Relaxed structures: Cmce P(010) on I4/mcm TlInTe2(100)

8 cells of P(010) on 2 of TlInTe2(100), with [101] along [01-1]; the film is strained by +4.9% and −0.2% in the plane and −0.5% along its normal. The learned potential PET-MAD placed the film on the substrate, for up to three pairs of terminations. DFT then relaxed up to 6 Å on each side of the interface, with the rest of the substrate held and the rest of the film rigid, and the same atoms of each slab alone.

The interface (In24P160Te48Tl24), relaxed in r2SCAN+rVV10:
256
Lattice="7.2302 8.5344 0 -7.2302 8.5344 0 0 0 64.8" pbc="T T F"
Te -0.007 1.565 6.868
Te -3.624 6.982 6.872
Te 3.606 6.982 6.872
Te -0.007 10.1 6.868
In -5.429 8.547 8.338
In -1.813 8.539 8.337
In 1.802 8.547 8.338
In 5.417 8.539 8.337
Tl -1.806 4.254 8.589
Tl 1.807 4.28 8.591
Tl -1.805 12.788 8.589
Tl 1.807 12.815 8.591
Te -0.004 7.028 9.934
Te -3.618 10.051 9.937
Te 3.612 10.051 9.937
Te -0.004 15.563 9.934
Te -0.001 2.722 11.212
Te -3.615 5.811 11.212
Te 3.615 5.811 11.212
Te -0.001 11.257 11.212
In -1.808 4.267 12.742
In 1.808 4.267 12.742
Tl -5.423 8.534 12.742
Tl -1.808 8.534 12.742
Tl 1.808 8.534 12.742
Tl 5.423 8.534 12.742
In -1.808 12.802 12.742
In 1.808 12.802 12.742
Te 0 5.806 14.281
Te -3.615 11.262 14.281
Te 3.615 11.262 14.281
Te 0 14.341 14.281
Te 0 1.539 15.47
Te -3.615 6.995 15.47
Te 3.615 6.995 15.47
Te 0 10.074 15.47
Tl -1.808 4.267 17.009
Tl 1.808 4.267 17.009
In -5.423 8.534 17.009
In -1.808 8.534 17.009
In 1.808 8.534 17.009
In 5.423 8.534 17.009
Tl -1.808 12.802 17.009
Tl 1.808 12.802 17.009
Te 0 6.995 18.548
Te -3.615 10.074 18.548
Te 3.615 10.074 18.548
Te 0 15.53 18.548
Te 0 2.728 19.737
Te -3.615 5.806 19.737
Te 3.615 5.806 19.737
Te 0 11.262 19.737
In -1.808 4.267 21.276
In 1.808 4.267 21.276
Tl -5.423 8.534 21.276
Tl -1.808 8.534 21.276
Tl 1.808 8.534 21.276
Tl 5.423 8.534 21.276
In -1.808 12.802 21.276
In 1.808 12.802 21.276
Te 0 5.806 22.815
Te -3.615 11.262 22.815
Te 3.615 11.262 22.815
Te 0 14.341 22.815
Te 0 1.539 24.004
Te -3.615 6.995 24.004
Te 3.615 6.995 24.004
Te 0 10.074 24.004
Tl -1.808 4.267 25.543
Tl 1.808 4.267 25.543
In -5.423 8.534 25.543
In -1.808 8.534 25.543
In 1.808 8.534 25.543
In 5.423 8.534 25.543
Tl -1.808 12.802 25.543
Tl 1.808 12.802 25.543
Te 0 7.008 27.087
Te -3.614 10.059 27.088
Te 3.614 10.062 27.087
Te -0.001 15.541 27.087
Te 0.004 2.728 28.28
Te -3.626 5.812 28.279
Te 3.601 5.83 28.28
Te 0.012 11.235 28.281
Tl -5.437 8.523 29.691
Tl -1.821 8.513 29.687
Tl 1.796 8.521 29.714
Tl 5.401 8.579 29.691
In -1.81 4.272 29.842
In -1.808 12.801 29.811
In 1.795 4.287 29.859
In 1.819 12.778 29.858
Te -0.021 5.842 31.318
Te -3.606 11.231 31.268
Te 3.637 11.232 31.323
Te -0.009 14.371 31.268
P 0.014 0.447 34.632
P -0.892 3.651 34.62
P 3.631 4.704 34.646
P -2.767 4.868 34.618
P -1.798 6.858 34.634
P 2.719 7.916 34.622
P -3.672 8.064 34.624
P 0.856 9.14 34.617
P -2.693 10.047 34.649
P 5.372 10.193 34.64
P 1.815 11.132 34.645
P -0.061 12.334 34.63
P 1.766 5.921 34.663
P -4.582 11.248 34.665
P 0.931 14.321 34.659
P -0.96 15.525 34.659
P -0.063 3.795 36.719
P -3.59 4.712 36.718
P 0.917 5.778 36.746
P 5.438 6.849 36.745
P -0.958 6.988 36.722
P -4.502 7.926 36.718
P 3.559 8.053 36.712
P 0.02 8.973 36.707
P -6.367 9.145 36.712
P 4.543 10.034 36.73
P -1.853 10.191 36.73
P 2.676 11.256 36.725
P -0.888 12.184 36.72
P -2.763 13.395 36.73
P 1.767 14.466 36.743
P 1.827 2.601 36.76
P -0.312 2.083 40.007
P -2.182 3.301 40.006
P 2.337 4.367 40.006
P -1.216 5.283 40.007
P 3.303 6.35 40.007
P -3.086 6.501 40.006
P 1.433 7.568 40.006
P -2.12 8.484 40.007
P 5.952 8.635 40.006
P 2.399 9.55 40.007
P -3.99 9.701 40.006
P 0.529 10.768 40.006
P -3.024 11.684 40.007
P 1.495 12.751 40.007
P -0.375 13.969 40.006
P 0.592 15.951 40.007
P 0.528 2.238 42.091
P 1.492 4.219 42.09
P -0.376 5.438 42.091
P -3.93 6.353 42.09
P 4.143 6.505 42.091
P 0.589 7.419 42.09
P -5.799 7.572 42.091
P 5.108 8.486 42.09
P -1.28 8.639 42.091
P -4.834 9.553 42.09
P 3.239 9.706 42.091
P -0.315 10.62 42.09
P 4.204 11.687 42.09
P -2.184 11.839 42.091
P 2.335 12.906 42.091
P -1.219 13.82 42.09
P 0.14 0.483 45.309
P -0.764 3.683 45.309
P 3.755 4.75 45.309
P -2.634 4.901 45.308
P 1.885 5.968 45.308
P -1.668 6.883 45.309
P 2.851 7.95 45.309
P -3.538 8.101 45.308
P 0.981 9.168 45.308
P -2.572 10.084 45.309
P 5.5 10.235 45.308
P 1.947 11.151 45.309
P -4.442 11.302 45.308
P 0.077 12.368 45.308
P 1.044 14.351 45.309
P -0.827 15.569 45.308
P 1.944 2.619 47.392
P 0.076 3.838 47.393
P -3.478 4.752 47.392
P 1.041 5.819 47.392
P 5.56 6.886 47.392
P -0.828 7.039 47.393
P -4.382 7.953 47.392
P 3.691 8.105 47.393
P 0.137 9.02 47.392
P -6.251 9.172 47.393
P 4.656 10.086 47.392
P -1.732 10.239 47.393
P 2.787 11.306 47.393
P -0.767 12.22 47.392
P -2.636 13.439 47.393
P 1.883 14.506 47.393
P -0.312 2.083 50.611
P -2.182 3.301 50.61
P 2.337 4.367 50.61
P -1.216 5.283 50.611
P 3.303 6.35 50.611
P -3.086 6.501 50.61
P 1.433 7.568 50.61
P -2.12 8.484 50.611
P 5.952 8.635 50.61
P 2.399 9.55 50.611
P -3.99 9.701 50.61
P 0.529 10.768 50.61
P -3.024 11.684 50.611
P 1.495 12.751 50.611
P -0.375 13.969 50.61
P 0.592 15.951 50.611
P 0.528 2.238 52.695
P 1.492 4.219 52.694
P -0.376 5.438 52.695
P -3.93 6.353 52.694
P 4.143 6.505 52.695
P 0.589 7.419 52.694
P -5.799 7.572 52.695
P 5.108 8.486 52.694
P -1.28 8.639 52.695
P -4.834 9.553 52.694
P 3.239 9.706 52.695
P -0.315 10.62 52.694
P 4.204 11.687 52.694
P -2.184 11.839 52.695
P 2.335 12.906 52.695
P -1.219 13.82 52.694
P 0.064 0.472 55.919
P -0.84 3.673 55.919
P 3.679 4.74 55.919
P -2.701 4.89 55.925
P 1.818 5.957 55.925
P -1.744 6.873 55.919
P 2.775 7.94 55.919
P -3.605 8.091 55.925
P 0.914 9.157 55.925
P -2.647 10.074 55.919
P 5.433 10.224 55.925
P 1.872 11.14 55.919
P -4.508 11.291 55.925
P 0.011 12.358 55.925
P 0.968 14.341 55.919
P -0.893 15.558 55.925
P 1.867 2.607 57.986
P 0.011 3.825 57.98
P -3.556 4.741 57.986
P 0.963 5.807 57.986
P 5.482 6.874 57.986
P -0.892 7.026 57.98
P -4.459 7.941 57.986
P 3.626 8.093 57.98
P 0.06 9.008 57.986
P -6.315 9.159 57.98
P 4.578 10.075 57.986
P -1.796 10.226 57.98
P 2.723 11.293 57.98
P -0.844 12.208 57.986
P -2.7 13.427 57.98
P 1.819 14.493 57.98

The strained slab of Cmce P(010) alone (P160), relaxed in r2SCAN+rVV10:
160
Lattice="7.2302 8.5344 0 -7.2302 8.5344 0 0 0 38.4" pbc="T T F"
P -0.045 0.428 7.521
P -0.941 3.633 7.522
P 3.577 4.698 7.526
P -2.811 4.838 7.529
P 1.714 5.913 7.527
P -1.848 6.828 7.525
P 2.669 7.903 7.52
P -3.708 8.051 7.523
P 0.799 9.109 7.532
P -2.751 10.039 7.524
P 5.323 10.18 7.526
P 1.769 11.095 7.525
P -4.618 11.245 7.526
P -0.097 12.311 7.538
P 0.86 14.304 7.525
P -1.009 15.511 7.526
P 1.771 2.562 9.609
P -0.099 3.78 9.603
P -3.653 4.694 9.612
P 0.872 5.766 9.608
P 5.382 6.83 9.61
P -1.003 6.971 9.605
P -4.552 7.904 9.605
P 3.512 8.046 9.6
P -0.043 8.96 9.613
P -6.431 9.11 9.602
P 4.487 10.029 9.612
P -1.91 10.179 9.605
P 2.613 11.237 9.606
P -0.942 12.164 9.618
P -2.812 13.376 9.607
P 1.709 14.45 9.606
P -0.328 2.07 12.854
P -2.198 3.287 12.853
P 2.321 4.354 12.853
P -1.232 5.27 12.854
P 3.287 6.337 12.854
P -3.102 6.488 12.853
P 1.417 7.554 12.853
P -2.135 8.47 12.854
P 5.936 8.621 12.853
P 2.384 9.537 12.854
P -4.005 9.688 12.853
P 0.513 10.755 12.853
P -3.039 11.671 12.854
P 1.48 12.738 12.854
P -0.39 13.955 12.853
P 0.576 15.938 12.854
P 0.512 2.225 14.938
P 1.477 4.206 14.936
P -0.392 5.425 14.938
P -3.946 6.339 14.936
P 4.127 6.492 14.938
P 0.573 7.406 14.936
P -5.814 7.559 14.938
P 5.092 8.473 14.936
P -1.296 8.626 14.938
P -4.85 9.54 14.936
P 3.223 9.692 14.938
P -0.331 10.606 14.936
P 4.188 11.673 14.936
P -2.199 11.826 14.938
P 2.32 12.893 14.938
P -1.234 13.807 14.936
P 0.124 0.469 18.156
P -0.78 3.67 18.156
P 3.739 4.737 18.156
P -2.65 4.888 18.154
P 1.869 5.954 18.154
P -1.684 6.87 18.156
P 2.835 7.937 18.156
P -3.554 8.088 18.154
P 0.965 9.155 18.154
P -2.587 10.071 18.156
P 5.484 10.222 18.154
P 1.932 11.137 18.156
P -4.457 11.288 18.154
P 0.062 12.355 18.154
P 1.028 14.338 18.156
P -0.842 15.556 18.154
P 1.929 2.605 20.238
P 0.06 3.825 20.239
P -3.494 4.739 20.238
P 1.025 5.806 20.238
P 5.544 6.873 20.238
P -0.844 7.025 20.239
P -4.398 7.939 20.238
P 3.675 8.092 20.239
P 0.121 9.006 20.238
P -6.266 9.159 20.239
P 4.64 10.073 20.238
P -1.747 10.226 20.239
P 2.772 11.293 20.239
P -0.783 12.207 20.238
P -2.651 13.426 20.239
P 1.868 14.493 20.239
P -0.328 2.07 23.458
P -2.198 3.287 23.456
P 2.321 4.354 23.456
P -1.232 5.27 23.458
P 3.287 6.337 23.458
P -3.102 6.488 23.456
P 1.417 7.554 23.456
P -2.135 8.47 23.458
P 5.936 8.621 23.456
P 2.384 9.537 23.458
P -4.005 9.688 23.456
P 0.513 10.755 23.456
P -3.039 11.671 23.458
P 1.48 12.738 23.458
P -0.39 13.955 23.456
P 0.576 15.938 23.458
P 0.512 2.225 25.541
P 1.477 4.206 25.54
P -0.392 5.425 25.541
P -3.946 6.339 25.54
P 4.127 6.492 25.541
P 0.573 7.406 25.54
P -5.814 7.559 25.541
P 5.092 8.473 25.54
P -1.296 8.626 25.541
P -4.85 9.54 25.54
P 3.223 9.692 25.541
P -0.331 10.606 25.54
P 4.188 11.673 25.54
P -2.199 11.826 25.541
P 2.32 12.893 25.541
P -1.234 13.807 25.54
P 0.048 0.459 28.765
P -0.855 3.66 28.765
P 3.664 4.726 28.765
P -2.716 4.877 28.771
P 1.802 5.944 28.771
P -1.759 6.86 28.765
P 2.76 7.927 28.765
P -3.62 8.077 28.771
P 0.899 9.144 28.771
P -2.663 10.06 28.765
P 5.418 10.211 28.771
P 1.856 11.127 28.765
P -4.524 11.278 28.771
P -0.005 12.345 28.771
P 0.952 14.328 28.765
P -0.909 15.545 28.771
P 1.852 2.594 30.832
P -0.004 3.812 30.827
P -3.571 4.727 30.832
P 0.948 5.794 30.832
P 5.467 6.861 30.832
P -0.908 7.013 30.827
P -4.475 7.928 30.832
P 3.611 8.079 30.827
P 0.044 8.995 30.832
P -6.331 9.146 30.827
P 4.563 10.062 30.832
P -1.812 10.213 30.827
P 2.707 11.28 30.827
P -0.86 12.195 30.832
P -2.716 13.413 30.827
P 1.803 14.48 30.827
